Computed properties of Rb2CdSi (Cmcm)

Rb2CdSi was modelled from Rb2CdPb (Cmcm; itself a constructed crystal) by replacing Pb by Si.

How was it computed?
We optimised the atoms and lattice with plane-wave HSE06 in VASP, keeping the symmetry. We then ran TASK (GPAW) on the result. For comparison we relaxed it with r2SCAN (VASP) and the machine-learned potential SevenNet-l3i5.

Computing times, on virtual CPUs of a shared AMD EPYC server
Method | k-points | One run
HSE06 (VASP) | 3×3×3 | not given
r2SCAN (VASP) | 4×4×4 | not given
TASK (GPAW) | 4×4×4 | 1.8 min on 2 CPUs
PBE0 (VASP) | 2×2×2 | not given
SevenNet-l3i5 | n/a | under 1 s on 1 CPU
One run is the wall time to compute the 8-atom cell from scratch, at fixed geometry with those k-points, plus any analysis of its bands, orbitals and charges, which differs between methods. Semilocal runs correct the energies, forces and stresses of HSE06 (VASP) for a coarse k-mesh, and a single run's time leaves them out.

TASK is a meta-GGA for band gaps, whose exchange depends strongly on the kinetic energy density, with LDA correlation. The HSE06 k-mesh is coarse, which can put its gap about 0.05 eV off.

What does the calculation predict?
Property | Method and value
Band gap (eV) | HSE06 gives 0.59, r2SCAN gives 0.39, TASK gives 0.80
Formation energy (eV/atom) | HSE06 gives 0.020, r2SCAN gives −0.065, SevenNet-l3i5 gives −0.005
Volume per atom (Å³) | HSE06 gives 37.61, r2SCAN gives 36.88, SevenNet-l3i5 gives 38.28
Bulk modulus (GPa) | SevenNet-l3i5 gives 16
Harmonic-mean electron mass (m_e) | r2SCAN gives 0.548
Harmonic-mean hole mass (m_e) | r2SCAN gives 1.15

In HSE06 the gap is indirect. PBE0 typically makes a semiconductor's gap 0.5 eV too wide. The hybrid PBE0 in the program VASP disagrees on the band gap, giving 1.24 eV.

What is known of its stability?
At 0 K, SevenNet-l3i5 finds no imaginary vibration in a supercell of 64 atoms.

Where are the atoms?
data_Rb2CdSi
_symmetry_space_group_name_H-M 'Cmcm'
_symmetry_Int_Tables_number 63
_cell_length_a 11.059
_cell_length_b 8.297
_cell_length_c 6.559
_cell_angle_alpha 90
_cell_angle_beta 90
_cell_angle_gamma 90
loop_
_atom_site_label
_atom_site_fract_x
_atom_site_fract_y
_atom_site_fract_z
Rb1 0.1695 0.3616 0.25
Cd1 0 0 0
Si1 0 0.2376 0.75